Relaxed surfaces of Mn11Pd21 (P4/mmm)

Miller indices refer to the conventional cell with roughly a = 8.0 Å, c = 7.4 Å. A slab's termination, or an adsorbate's site, needn't be the most stable one. Unless it was free, the lattice is the bulk crystal's, which may come from another functional.

A (111) slab (22 Mn and 42 Pd atoms, net moment 44.8 μB), relaxed in RPBE with the first 32 atoms held:
64
Lattice="11.1044 0 0 5.2885 9.7642 0 0 0 21.1982" pbc="T T F"
Pd 2.907 1.732 5.92
Mn 8.433 1.715 5.946
Pd 11.132 1.708 5.922
Pd 5.749 1.782 5.886
Pd 4.305 4.207 5.886
Pd 9.781 4.152 5.9
Mn 5.524 6.598 5.946
Pd 8.309 6.623 5.9
Pd 13.815 6.599 5.914
Pd 6.803 8.975 5.922
Pd 12.382 9.005 5.914
Mn 12.615 4.102 6.006
Mn 7.045 4.196 6.006
Mn 11.079 6.599 5.962
Mn 15.191 9.048 5.98
Mn 9.615 9.139 6.006
Pd 8.613 0.191 8.142
Mn 4.329 2.579 8.141
Pd 4.27 7.482 8.142
Pd 3.019 0.123 8.242
Pd 0.264 0.157 8.192
Pd 5.816 0.157 8.192
Pd 1.546 2.596 8.242
Pd 7.126 2.598 8.208
Mn 9.902 2.619 8.192
Pd 2.908 5.039 8.192
Pd 5.678 5.029 8.208
Pd 8.46 5.039 8.192
Pd 11.243 5.05 8.177
Mn 7.019 7.459 8.192
Pd 9.795 7.481 8.177
Mn 12.591 7.5 8.244
Pd 10.083 1.069 10.442
Pd 5.743 8.357 10.442
Mn 1.738 1.035 10.529
Pd 4.495 1.026 10.484
Mn 7.304 0.953 10.517
Pd 8.558 3.445 10.485
Pd 3.043 3.464 10.484
Mn 5.797 3.453 10.497
Mn 11.361 3.455 10.504
Pd 7.105 5.884 10.485
Mn 9.89 5.891 10.502
Pd 12.622 5.852 10.51
Mn 4.317 5.969 10.517
Mn 8.449 8.345 10.504
Pd 11.157 8.311 10.51
Pd 14.005 8.342 10.467
Mn 15.475 9.218 12.634
Pd 6.018 1.946 12.702
Pd 11.562 1.932 12.716
Pd 10.101 4.345 12.703
Pd 4.577 4.365 12.702
Mn 7.335 4.369 12.732
Mn 12.888 4.35 12.747
Pd 8.632 6.813 12.703
Pd 7.205 9.246 12.716
Mn 9.963 9.261 12.747
Pd 3.221 1.919 12.783
Pd 8.769 1.888 12.76
Pd 5.836 6.811 12.76
Pd 11.378 6.777 12.804
Pd 14.161 6.763 12.77
Pd 12.691 9.231 12.77

A (111) slab with O added as an adsorbate (22 Mn, 1 O and 42 Pd atoms, net moment 44.2 μB), relaxed in RPBE with the first 32 atoms held:
65
Lattice="11.1044 0 0 5.2885 9.7642 0 0 0 21.1982" pbc="T T F"
Pd 3.238 1.929 5.934
Pd 8.784 1.91 5.942
Pd 5.863 6.815 5.942
Pd 11.407 6.794 5.919
Pd 14.19 6.769 5.942
Pd 12.71 9.253 5.942
Pd 11.582 1.947 6.002
Pd 6.036 1.959 6.02
Pd 4.597 4.375 6.02
Mn 7.354 4.381 5.968
Pd 10.128 4.366 6.022
Mn 12.908 4.36 5.965
Pd 8.663 6.827 6.022
Pd 7.228 9.257 6.002
Mn 9.982 9.274 5.965
Mn 15.492 9.228 6.053
Mn 1.73 1.031 8.204
Pd 4.506 1.037 8.23
Mn 7.303 0.968 8.224
Pd 10.086 1.069 8.244
Pd 3.058 3.468 8.23
Mn 5.816 3.464 8.224
Pd 8.574 3.46 8.218
Mn 11.368 3.464 8.224
Pd 7.126 5.891 8.218
Mn 9.902 5.898 8.244
Pd 12.65 5.859 8.204
Mn 4.329 5.96 8.224
Mn 8.46 8.346 8.224
Pd 11.177 8.333 8.204
Pd 14.012 8.346 8.224
Pd 5.744 8.36 8.244
Pd 1.551 2.593 10.449
Pd 3.016 0.129 10.454
Pd 0.266 0.156 10.516
Pd 5.819 0.158 10.502
Pd 7.119 2.605 10.478
Mn 9.91 2.623 10.546
Pd 2.931 5.041 10.516
Pd 5.704 5.038 10.515
Pd 8.482 5.036 10.516
Pd 11.259 5.05 10.525
Mn 7.028 7.475 10.534
Pd 9.804 7.487 10.513
Mn 12.608 7.511 10.472
Pd 8.613 0.218 10.574
Mn 4.322 2.58 10.602
Pd 4.274 7.49 10.553
Mn 12.628 4.115 12.692
Mn 11.097 6.616 12.734
Mn 9.612 9.137 12.691
Mn 15.184 9.061 12.715
Pd 2.892 1.734 12.792
Pd 5.691 1.73 12.789
Pd 11.159 1.707 12.77
Pd 4.3 4.205 12.823
Mn 7.041 4.191 12.769
Pd 9.919 4.237 12.847
Mn 5.533 6.59 12.755
Pd 13.843 6.614 12.791
Pd 8.323 6.658 12.784
Pd 6.798 8.982 12.793
Pd 12.387 9.005 12.779
Mn 8.423 1.714 12.86
O 8.197 3.25 13.896

A (111) slab with O added as an adsorbate (22 Mn, 1 O and 42 Pd atoms, net moment 44.2 μB), relaxed in RPBE with the first 32 atoms held:
65
Lattice="11.1044 0 0 5.2885 9.7642 0 0 0 21.1982" pbc="T T F"
Pd 3.238 1.929 5.934
Pd 8.784 1.91 5.942
Pd 5.863 6.815 5.942
Pd 11.407 6.794 5.919
Pd 14.19 6.769 5.942
Pd 12.71 9.253 5.942
Pd 11.582 1.947 6.002
Pd 6.036 1.959 6.02
Pd 4.597 4.375 6.02
Mn 7.354 4.381 5.968
Pd 10.128 4.366 6.022
Mn 12.908 4.36 5.965
Pd 8.663 6.827 6.022
Pd 7.228 9.257 6.002
Mn 9.982 9.274 5.965
Mn 15.492 9.228 6.053
Mn 1.73 1.031 8.204
Pd 4.506 1.037 8.23
Mn 7.303 0.968 8.224
Pd 10.086 1.069 8.244
Pd 3.058 3.468 8.23
Mn 5.816 3.464 8.224
Pd 8.574 3.46 8.218
Mn 11.368 3.464 8.224
Pd 7.126 5.891 8.218
Mn 9.902 5.898 8.244
Pd 12.65 5.859 8.204
Mn 4.329 5.96 8.224
Mn 8.46 8.346 8.224
Pd 11.177 8.333 8.204
Pd 14.012 8.346 8.224
Pd 5.744 8.36 8.244
Pd 3.024 0.127 10.453
Pd 0.273 0.164 10.514
Pd 5.821 0.167 10.514
Pd 8.616 0.191 10.544
Pd 1.559 2.599 10.475
Pd 7.131 2.6 10.483
Mn 9.918 2.62 10.544
Pd 2.91 5.042 10.53
Pd 5.683 5.037 10.483
Pd 8.468 5.031 10.51
Pd 11.237 5.037 10.496
Pd 4.276 7.486 10.536
Mn 7.034 7.478 10.527
Pd 9.825 7.479 10.547
Mn 12.598 7.493 10.485
Mn 4.333 2.579 10.606
Mn 8.447 1.726 12.747
Mn 7.044 4.193 12.684
Mn 9.632 9.135 12.688
Mn 15.21 9.062 12.71
Pd 2.929 1.736 12.788
Pd 11.148 1.689 12.787
Pd 5.762 1.778 12.831
Mn 12.645 4.102 12.771
Pd 4.33 4.21 12.82
Mn 5.543 6.608 12.753
Pd 8.285 6.637 12.784
Mn 11.096 6.61 12.808
Pd 13.93 6.669 12.79
Pd 6.826 8.998 12.787
Pd 12.407 9.02 12.771
Pd 9.68 4.107 12.852
O 11.485 5.118 13.833

A (111) slab (22 Mn and 42 Pd atoms, net moment 43.9 μB), relaxed in RPBE with the first 32 atoms held:
64
Lattice="11.1044 0 0 5.2885 9.7642 0 0 0 21.1982" pbc="T T F"
Pd 3.238 1.929 5.934
Pd 8.784 1.91 5.942
Pd 5.863 6.815 5.942
Pd 11.407 6.794 5.919
Pd 14.19 6.769 5.942
Pd 12.71 9.253 5.942
Pd 11.582 1.947 6.002
Pd 6.036 1.959 6.02
Pd 4.597 4.375 6.02
Mn 7.354 4.381 5.968
Pd 10.128 4.366 6.022
Mn 12.908 4.36 5.965
Pd 8.663 6.827 6.022
Pd 7.228 9.257 6.002
Mn 9.982 9.274 5.965
Mn 15.492 9.228 6.053
Mn 1.73 1.031 8.204
Pd 4.506 1.037 8.23
Mn 7.303 0.968 8.224
Pd 10.086 1.069 8.244
Pd 3.058 3.468 8.23
Mn 5.816 3.464 8.224
Pd 8.574 3.46 8.218
Mn 11.368 3.464 8.224
Pd 7.126 5.891 8.218
Mn 9.902 5.898 8.244
Pd 12.65 5.859 8.204
Mn 4.329 5.96 8.224
Mn 8.46 8.346 8.224
Pd 11.177 8.333 8.204
Pd 14.012 8.346 8.224
Pd 5.744 8.36 8.244
Pd 3.017 0.131 10.457
Pd 0.263 0.156 10.527
Pd 5.817 0.171 10.524
Pd 8.612 0.188 10.549
Pd 1.552 2.589 10.457
Pd 7.14 2.604 10.491
Mn 9.921 2.617 10.539
Pd 2.918 5.034 10.522
Pd 5.689 5.037 10.488
Pd 8.472 5.048 10.514
Pd 11.253 5.051 10.525
Pd 4.268 7.481 10.549
Mn 7.028 7.476 10.54
Pd 9.802 7.491 10.527
Mn 12.599 7.505 10.474
Mn 4.334 2.581 10.614
Mn 12.622 4.102 12.693
Mn 7.052 4.203 12.687
Mn 11.085 6.601 12.736
Mn 9.621 9.146 12.693
Mn 15.196 9.051 12.712
Pd 2.916 1.737 12.797
Mn 8.441 1.714 12.753
Pd 11.144 1.713 12.8
Pd 5.766 1.792 12.836
Pd 4.318 4.216 12.831
Pd 9.783 4.152 12.806
Mn 5.53 6.606 12.751
Pd 8.319 6.629 12.812
Pd 13.822 6.604 12.792
Pd 6.816 8.985 12.797
Pd 12.391 9.01 12.795

A (111) slab with H added as an adsorbate (1 H, 22 Mn and 42 Pd atoms, net moment 43.6 μB), relaxed in RPBE with the first 32 atoms held:
65
Lattice="11.1044 0 0 5.2885 9.7642 0 0 0 21.1982" pbc="T T F"
Pd 2.907 1.732 5.92
Mn 8.433 1.715 5.946
Pd 11.132 1.708 5.922
Pd 5.749 1.782 5.886
Pd 4.305 4.207 5.886
Pd 9.781 4.152 5.9
Mn 5.524 6.598 5.946
Pd 8.309 6.623 5.9
Pd 13.815 6.599 5.914
Pd 6.803 8.975 5.922
Pd 12.382 9.005 5.914
Mn 12.615 4.102 6.006
Mn 7.045 4.196 6.006
Mn 11.079 6.599 5.962
Mn 15.191 9.048 5.98
Mn 9.615 9.139 6.006
Pd 8.613 0.191 8.142
Mn 4.329 2.579 8.141
Pd 4.27 7.482 8.142
Pd 3.019 0.123 8.242
Pd 0.264 0.157 8.192
Pd 5.816 0.157 8.192
Pd 1.546 2.596 8.242
Pd 7.126 2.598 8.208
Mn 9.902 2.619 8.192
Pd 2.908 5.039 8.192
Pd 5.678 5.029 8.208
Pd 8.46 5.039 8.192
Pd 11.243 5.05 8.177
Mn 7.019 7.459 8.192
Pd 9.795 7.481 8.177
Mn 12.591 7.5 8.244
Pd 10.089 1.065 10.448
Pd 5.752 8.36 10.437
Mn 1.746 1.044 10.518
Pd 4.501 1.029 10.48
Mn 7.308 0.963 10.505
Pd 8.566 3.449 10.484
Pd 3.049 3.469 10.477
Mn 5.8 3.462 10.489
Mn 11.366 3.46 10.498
Pd 7.112 5.887 10.489
Mn 9.899 5.895 10.494
Pd 12.643 5.858 10.513
Mn 4.325 5.977 10.522
Mn 8.458 8.347 10.493
Pd 11.169 8.315 10.499
Pd 14.01 8.347 10.46
Mn 15.481 9.217 12.639
Pd 11.57 1.937 12.709
Pd 6.025 1.958 12.693
Pd 10.108 4.348 12.698
Pd 4.581 4.374 12.698
Mn 7.338 4.374 12.73
Mn 12.895 4.354 12.745
Pd 8.637 6.816 12.688
Pd 7.232 9.262 12.7
Mn 9.974 9.261 12.742
Pd 3.229 1.93 12.776
Pd 8.774 1.894 12.762
Pd 5.854 6.825 12.788
Pd 11.375 6.783 12.786
Pd 14.143 6.784 12.805
Pd 12.68 9.249 12.757
H 4.447 7.42 13.686

A (111) slab with H added as an adsorbate (1 H, 22 Mn and 42 Pd atoms, net moment 44 μB), relaxed in RPBE with the first 32 atoms held:
65
Lattice="11.1044 0 0 5.2885 9.7642 0 0 0 21.1982" pbc="T T F"
Pd 3.238 1.929 5.934
Pd 8.784 1.91 5.942
Pd 5.863 6.815 5.942
Pd 11.407 6.794 5.919
Pd 14.19 6.769 5.942
Pd 12.71 9.253 5.942
Pd 11.582 1.947 6.002
Pd 6.036 1.959 6.02
Pd 4.597 4.375 6.02
Mn 7.354 4.381 5.968
Pd 10.128 4.366 6.022
Mn 12.908 4.36 5.965
Pd 8.663 6.827 6.022
Pd 7.228 9.257 6.002
Mn 9.982 9.274 5.965
Mn 15.492 9.228 6.053
Mn 1.73 1.031 8.204
Pd 4.506 1.037 8.23
Mn 7.303 0.968 8.224
Pd 10.086 1.069 8.244
Pd 3.058 3.468 8.23
Mn 5.816 3.464 8.224
Pd 8.574 3.46 8.218
Mn 11.368 3.464 8.224
Pd 7.126 5.891 8.218
Mn 9.902 5.898 8.244
Pd 12.65 5.859 8.204
Mn 4.329 5.96 8.224
Mn 8.46 8.346 8.224
Pd 11.177 8.333 8.204
Pd 14.012 8.346 8.224
Pd 5.744 8.36 8.244
Pd 3.014 0.129 10.455
Pd 0.264 0.16 10.533
Pd 5.817 0.167 10.518
Pd 1.547 2.587 10.458
Pd 7.142 2.602 10.496
Mn 9.922 2.616 10.54
Pd 2.911 5.033 10.519
Pd 5.684 5.034 10.487
Pd 8.472 5.047 10.518
Pd 11.245 5.053 10.53
Pd 4.266 7.481 10.548
Mn 7.021 7.473 10.537
Pd 9.799 7.49 10.523
Mn 12.598 7.505 10.473
Pd 8.612 0.193 10.556
Mn 4.328 2.579 10.607
Mn 12.609 4.097 12.696
Mn 7.026 4.204 12.681
Mn 11.075 6.601 12.736
Mn 15.188 9.033 12.708
Mn 9.612 9.141 12.696
Pd 2.902 1.726 12.785
Mn 8.42 1.708 12.781
Pd 11.126 1.701 12.846
Pd 5.745 1.783 12.822
Pd 9.755 4.135 12.842
Pd 4.299 4.208 12.826
Mn 5.521 6.599 12.756
Pd 8.312 6.626 12.798
Pd 13.811 6.599 12.789
Pd 6.809 8.979 12.788
Pd 12.382 9.007 12.79
H 10.021 2.669 13.841

A (111) slab with H added as an adsorbate (1 H, 22 Mn and 42 Pd atoms, net moment 43.6 μB), relaxed in RPBE with the first 32 atoms held:
65
Lattice="11.1044 0 0 5.2885 9.7642 0 0 0 21.1982" pbc="T T F"
Pd 3.238 1.929 5.934
Pd 8.784 1.91 5.942
Pd 5.863 6.815 5.942
Pd 11.407 6.794 5.919
Pd 14.19 6.769 5.942
Pd 12.71 9.253 5.942
Pd 11.582 1.947 6.002
Pd 6.036 1.959 6.02
Pd 4.597 4.375 6.02
Mn 7.354 4.381 5.968
Pd 10.128 4.366 6.022
Mn 12.908 4.36 5.965
Pd 8.663 6.827 6.022
Pd 7.228 9.257 6.002
Mn 9.982 9.274 5.965
Mn 15.492 9.228 6.053
Mn 1.73 1.031 8.204
Pd 4.506 1.037 8.23
Mn 7.303 0.968 8.224
Pd 10.086 1.069 8.244
Pd 3.058 3.468 8.23
Mn 5.816 3.464 8.224
Pd 8.574 3.46 8.218
Mn 11.368 3.464 8.224
Pd 7.126 5.891 8.218
Mn 9.902 5.898 8.244
Pd 12.65 5.859 8.204
Mn 4.329 5.96 8.224
Mn 8.46 8.346 8.224
Pd 11.177 8.333 8.204
Pd 14.012 8.346 8.224
Pd 5.744 8.36 8.244
Pd 3.016 0.132 10.456
Pd 0.262 0.156 10.523
Pd 5.812 0.177 10.531
Pd 8.61 0.192 10.55
Pd 1.553 2.589 10.456
Pd 7.141 2.602 10.483
Mn 9.925 2.62 10.537
Pd 2.924 5.027 10.531
Pd 5.689 5.04 10.483
Pd 8.471 5.046 10.518
Pd 11.257 5.054 10.526
Pd 4.269 7.479 10.55
Mn 7.031 7.479 10.537
Pd 9.805 7.491 10.526
Mn 12.6 7.505 10.473
Mn 4.332 2.58 10.618
Mn 8.462 1.72 12.749
Mn 12.628 4.104 12.694
Mn 7.059 4.205 12.69
Mn 5.543 6.621 12.749
Mn 11.093 6.607 12.74
Mn 9.622 9.149 12.694
Mn 15.2 9.054 12.714
Pd 2.917 1.738 12.796
Pd 11.153 1.715 12.794
Pd 9.798 4.16 12.807
Pd 8.324 6.635 12.807
Pd 13.834 6.61 12.783
Pd 6.82 8.99 12.794
Pd 12.401 9.016 12.783
Pd 5.773 1.78 12.862
Pd 4.315 4.228 12.862
H 5.536 3.297 13.776

A (111) slab with CO added as an adsorbate (1 C, 22 Mn, 1 O and 42 Pd atoms, net moment 43.7 μB), relaxed in RPBE with the first 32 atoms held:
66
Lattice="11.1044 0 0 5.2885 9.7642 0 0 0 21.1982" pbc="T T F"
Pd 2.907 1.732 5.92
Mn 8.433 1.715 5.946
Pd 11.132 1.708 5.922
Pd 5.749 1.782 5.886
Pd 4.305 4.207 5.886
Pd 9.781 4.152 5.9
Mn 5.524 6.598 5.946
Pd 8.309 6.623 5.9
Pd 13.815 6.599 5.914
Pd 6.803 8.975 5.922
Pd 12.382 9.005 5.914
Mn 12.615 4.102 6.006
Mn 7.045 4.196 6.006
Mn 11.079 6.599 5.962
Mn 15.191 9.048 5.98
Mn 9.615 9.139 6.006
Pd 8.613 0.191 8.142
Mn 4.329 2.579 8.141
Pd 4.27 7.482 8.142
Pd 3.019 0.123 8.242
Pd 0.264 0.157 8.192
Pd 5.816 0.157 8.192
Pd 1.546 2.596 8.242
Pd 7.126 2.598 8.208
Mn 9.902 2.619 8.192
Pd 2.908 5.039 8.192
Pd 5.678 5.029 8.208
Pd 8.46 5.039 8.192
Pd 11.243 5.05 8.177
Mn 7.019 7.459 8.192
Pd 9.795 7.481 8.177
Mn 12.591 7.5 8.244
Pd 5.748 8.361 10.439
Mn 1.738 1.039 10.51
Pd 4.494 1.027 10.472
Mn 7.304 0.952 10.478
Pd 10.09 1.075 10.47
Pd 8.565 3.447 10.509
Pd 3.038 3.465 10.476
Mn 5.799 3.461 10.475
Mn 11.364 3.459 10.516
Pd 7.115 5.888 10.478
Mn 9.896 5.89 10.483
Pd 12.622 5.852 10.502
Mn 4.323 5.973 10.51
Mn 8.457 8.347 10.487
Pd 11.162 8.315 10.496
Pd 14.012 8.343 10.457
Mn 15.489 9.191 12.635
Pd 6.039 1.955 12.657
Pd 4.583 4.369 12.688
Mn 7.314 4.398 12.731
Mn 12.925 4.374 12.744
Pd 8.646 6.812 12.677
Pd 12.706 9.249 12.733
Pd 7.214 9.252 12.691
Mn 9.976 9.266 12.738
Pd 3.228 1.92 12.755
Pd 10.116 4.359 12.84
Pd 5.849 6.813 12.759
Pd 11.385 6.788 12.777
Pd 14.17 6.772 12.762
Pd 8.773 1.895 12.906
Pd 11.581 1.931 12.858
C 10.158 2.726 14.201
O 10.173 2.75 15.39

A (111) slab (22 Mn and 42 Pd atoms, net moment 43.8 μB), relaxed in RPBE with the first 32 atoms held:
64
Lattice="11.1044 0 0 5.2885 9.7642 0 0 0 21.1982" pbc="T T F"
Pd 2.907 1.732 5.92
Mn 8.433 1.715 5.946
Pd 11.132 1.708 5.922
Pd 5.749 1.782 5.886
Pd 4.305 4.207 5.886
Pd 9.781 4.152 5.9
Mn 5.524 6.598 5.946
Pd 8.309 6.623 5.9
Pd 13.815 6.599 5.914
Pd 6.803 8.975 5.922
Pd 12.382 9.005 5.914
Mn 12.615 4.102 6.006
Mn 7.045 4.196 6.006
Mn 11.079 6.599 5.962
Mn 15.191 9.048 5.98
Mn 9.615 9.139 6.006
Pd 8.613 0.191 8.142
Mn 4.329 2.579 8.141
Pd 4.27 7.482 8.142
Pd 3.019 0.123 8.242
Pd 0.264 0.157 8.192
Pd 5.816 0.157 8.192
Pd 1.546 2.596 8.242
Pd 7.126 2.598 8.208
Mn 9.902 2.619 8.192
Pd 2.908 5.039 8.192
Pd 5.678 5.029 8.208
Pd 8.46 5.039 8.192
Pd 11.243 5.05 8.177
Mn 7.019 7.459 8.192
Pd 9.795 7.481 8.177
Mn 12.591 7.5 8.244
Pd 10.085 1.071 10.44
Pd 5.744 8.358 10.441
Mn 1.74 1.036 10.521
Pd 4.496 1.026 10.48
Mn 7.307 0.955 10.509
Pd 8.56 3.447 10.483
Pd 3.043 3.464 10.48
Mn 5.799 3.454 10.488
Mn 11.364 3.458 10.495
Pd 7.108 5.885 10.483
Mn 9.892 5.892 10.492
Pd 12.624 5.854 10.505
Mn 4.32 5.97 10.51
Mn 8.452 8.345 10.497
Pd 11.16 8.313 10.505
Pd 14.007 8.344 10.465
Mn 15.478 9.219 12.633
Pd 6.022 1.948 12.695
Pd 11.565 1.936 12.706
Pd 10.106 4.348 12.692
Pd 4.581 4.367 12.694
Mn 7.338 4.37 12.729
Mn 12.891 4.354 12.742
Pd 8.636 6.814 12.696
Pd 7.21 9.248 12.711
Mn 9.968 9.261 12.742
Pd 3.224 1.92 12.779
Pd 8.772 1.891 12.757
Pd 5.84 6.813 12.76
Pd 11.381 6.78 12.799
Pd 14.165 6.764 12.766
Pd 12.693 9.234 12.766

A (111) slab (33 Mn and 63 Pd atoms, net moment 67.4 μB), relaxed in r2SCAN with the first 32 atoms held:
96
Lattice="10.9266 0 0 5.1066 9.6598 0 0 0 25.6208" pbc="T T F"
Pd 10.047 1.136 11.643
Mn 9.812 5.912 11.64
Pd 5.7 8.351 11.643
Mn 7.317 1.022 11.665
Mn 1.828 1.101 11.69
Pd 4.559 1.107 11.656
Pd 3.109 3.513 11.656
Mn 5.82 3.506 11.665
Pd 8.53 3.5 11.674
Mn 11.283 3.506 11.665
Pd 7.081 5.906 11.674
Pd 12.519 5.877 11.687
Mn 4.323 5.991 11.665
Mn 8.373 8.336 11.665
Pd 11.046 8.321 11.687
Pd 13.837 8.336 11.665
Pd 3.267 1.968 13.915
Pd 6.008 1.98 13.897
Pd 8.73 1.968 13.915
Pd 11.452 1.956 13.933
Pd 4.559 4.386 13.897
Pd 10.047 4.387 13.866
Mn 12.754 4.357 13.915
Pd 5.82 6.798 13.915
Pd 8.574 6.832 13.866
Pd 11.283 6.798 13.915
Pd 7.081 9.21 13.933
Mn 9.812 9.24 13.915
Mn 15.25 9.188 13.851
Mn 7.317 4.408 13.98
Pd 13.992 6.764 13.965
Pd 12.519 9.209 13.965
Pd 5.709 1.816 7.142
Pd 4.274 4.198 7.142
Mn 8.346 1.733 7.167
Pd 11.02 1.736 7.183
Pd 2.915 1.757 7.177
Pd 9.667 4.147 7.166
Mn 12.461 4.085 7.243
Mn 5.433 6.568 7.167
Pd 8.184 6.608 7.166
Mn 10.901 6.568 7.182
Pd 13.601 6.576 7.186
Pd 6.685 8.931 7.183
Pd 12.17 8.95 7.186
Mn 14.928 8.994 7.217
Mn 9.435 9.107 7.243
Mn 6.973 4.201 7.253
Mn 4.323 2.605 9.325
Pd 0.352 0.212 9.402
Pd 5.818 0.227 9.402
Pd 8.57 0.251 9.367
Pd 7.089 2.63 9.438
Mn 9.824 2.653 9.4
Pd 2.92 5.038 9.402
Pd 5.639 5.038 9.438
Pd 8.382 5.05 9.408
Pd 11.123 5.061 9.392
Mn 6.937 7.445 9.4
Pd 4.227 7.459 9.367
Pd 9.672 7.469 9.392
Pd 3.058 0.186 9.476
Pd 1.594 2.617 9.476
Mn 12.428 7.488 9.473
Pd 11.521 5.266 16.13
Pd 10.04 7.725 16.13
Mn 0.7 0.422 16.16
Pd 3.412 0.411 16.181
Mn 6.176 0.429 16.18
Pd 8.913 0.43 16.168
Pd 1.958 2.825 16.181
Mn 4.694 2.828 16.153
Pd 7.388 2.797 16.204
Mn 10.132 2.917 16.168
Pd 5.926 5.224 16.204
Mn 3.266 5.259 16.18
Pd 8.728 5.258 16.152
Mn 7.314 7.594 16.168
Pd 4.545 7.679 16.168
Mn 12.757 7.686 16.186
Pd 4.972 1.334 18.341
Pd 10.458 1.351 18.329
Pd 3.503 3.772 18.341
Mn 10.204 6.148 18.301
Pd 6.082 8.614 18.329
Mn 7.718 1.333 18.434
Mn 2.252 1.357 18.418
Pd 8.94 3.718 18.405
Pd 11.671 3.77 18.41
Mn 4.786 6.2 18.434
Pd 7.465 6.166 18.405
Pd 12.993 6.179 18.353
Pd 8.787 8.556 18.41
Pd 11.535 8.599 18.353
Pd 14.255 8.588 18.426
Pd 6.202 3.737 18.456

A (100) slab (22 Mn and 42 Pd atoms, net moment 45 μB), relaxed in r2SCAN with the first 32 atoms held:
64
Lattice="7.4698 0 0 0 7.9745 0 0 0 28.2928" pbc="T T F"
Mn 0 0 11.127
Pd 3.735 0 11.127
Pd 1.845 1.986 11.127
Pd 5.625 1.986 11.127
Pd 0 3.987 11.127
Mn 3.735 3.987 11.127
Pd 1.845 5.989 11.127
Pd 5.625 5.989 11.127
Pd 1.845 0 13.113
Pd 5.625 0 13.113
Mn 3.735 1.972 13.099
Pd 1.927 3.987 13.096
Pd 5.543 3.987 13.096
Mn 3.735 6.003 13.099
Mn 0 2.051 13.178
Mn 0 5.923 13.178
Pd 0 0 15.114
Mn 3.735 0 15.114
Pd 1.927 1.969 15.114
Pd 5.543 1.969 15.114
Pd 0 3.987 15.114
Pd 3.735 3.987 15.114
Pd 1.927 6.005 15.114
Pd 5.543 6.005 15.114
Pd 1.845 0 17.116
Pd 5.625 0 17.116
Mn 3.735 1.972 17.13
Mn 0 2.051 17.051
Pd 1.927 3.987 17.133
Pd 5.543 3.987 17.133
Mn 0 5.923 17.051
Mn 3.735 6.003 17.13
Mn 3.735 0 7.112
Pd 0 0 7.178
Pd 1.952 1.945 7.203
Pd 5.518 1.945 7.203
Pd 0 3.987 7.192
Pd 3.735 3.987 7.162
Pd 1.952 6.029 7.203
Pd 5.518 6.029 7.203
Pd 1.843 0 9.147
Pd 5.627 0 9.147
Mn 0 2.055 9.053
Mn 0 5.919 9.053
Mn 3.735 1.978 9.154
Pd 1.932 3.987 9.157
Pd 5.538 3.987 9.157
Mn 3.735 5.996 9.154
Mn 0 0 19.036
Pd 1.857 1.991 19.122
Pd 5.613 1.991 19.122
Mn 3.735 3.987 19.065
Pd 1.857 5.983 19.122
Pd 5.613 5.983 19.122
Pd 3.735 0 19.164
Pd 0 3.987 19.157
Pd 1.613 0 21.069
Pd 5.857 0 21.069
Mn 3.735 1.813 21.067
Mn 0 2.176 21.073
Pd 2.11 3.987 21.077
Pd 5.36 3.987 21.077
Mn 0 5.798 21.073
Mn 3.735 6.161 21.067

A (001) slab (22 Mn and 42 Pd atoms, net moment 44.3 μB), relaxed in r2SCAN with the first 32 atoms held:
64
Lattice="7.9745 0 0 0 7.9745 0 0 0 27.3745" pbc="T T F"
Pd 3.987 1.969 10.838
Pd 1.969 3.987 10.838
Pd 6.005 3.987 10.838
Pd 3.987 6.005 10.838
Pd 1.986 0 10.92
Pd 5.989 0 10.92
Pd 0 1.986 10.92
Pd 0 5.989 10.92
Mn 0 0 12.765
Pd 3.987 0 12.765
Mn 2.051 2.051 12.765
Mn 5.923 2.051 12.765
Pd 0 3.987 12.765
Pd 3.987 3.987 12.765
Mn 2.051 5.923 12.765
Mn 5.923 5.923 12.765
Pd 1.986 0 14.61
Pd 5.989 0 14.61
Pd 0 1.986 14.61
Pd 0 5.989 14.61
Pd 3.987 1.969 14.692
Pd 1.969 3.987 14.692
Pd 6.005 3.987 14.692
Pd 3.987 6.005 14.692
Pd 0 0 16.5
Mn 3.987 0 16.5
Mn 1.972 1.972 16.5
Mn 6.003 1.972 16.5
Mn 0 3.987 16.5
Pd 3.987 3.987 16.5
Mn 1.972 6.003 16.5
Mn 6.003 6.003 16.5
Pd 2.018 0 7.229
Pd 5.956 0 7.229
Pd 0 2.018 7.229
Pd 3.987 1.96 7.235
Pd 1.96 3.987 7.235
Pd 6.015 3.987 7.235
Pd 0 5.956 7.229
Pd 3.987 6.015 7.235
Pd 0 0 9.042
Mn 3.987 0 8.986
Mn 1.982 1.982 9.007
Mn 5.992 1.982 9.007
Mn 0 3.987 8.986
Pd 3.987 3.987 9.016
Mn 1.982 5.992 9.007
Mn 5.992 5.992 9.007
Pd 3.987 1.967 18.321
Pd 1.967 3.987 18.321
Pd 6.008 3.987 18.321
Pd 3.987 6.008 18.321
Pd 1.997 0 18.431
Pd 5.978 0 18.431
Pd 0 1.997 18.431
Pd 0 5.978 18.431
Mn 0 0 20.107
Mn 2.085 2.085 20.161
Mn 5.889 2.085 20.161
Mn 2.085 5.889 20.161
Mn 5.889 5.889 20.161
Pd 3.987 0 20.288
Pd 0 3.987 20.288
Pd 3.987 3.987 20.266
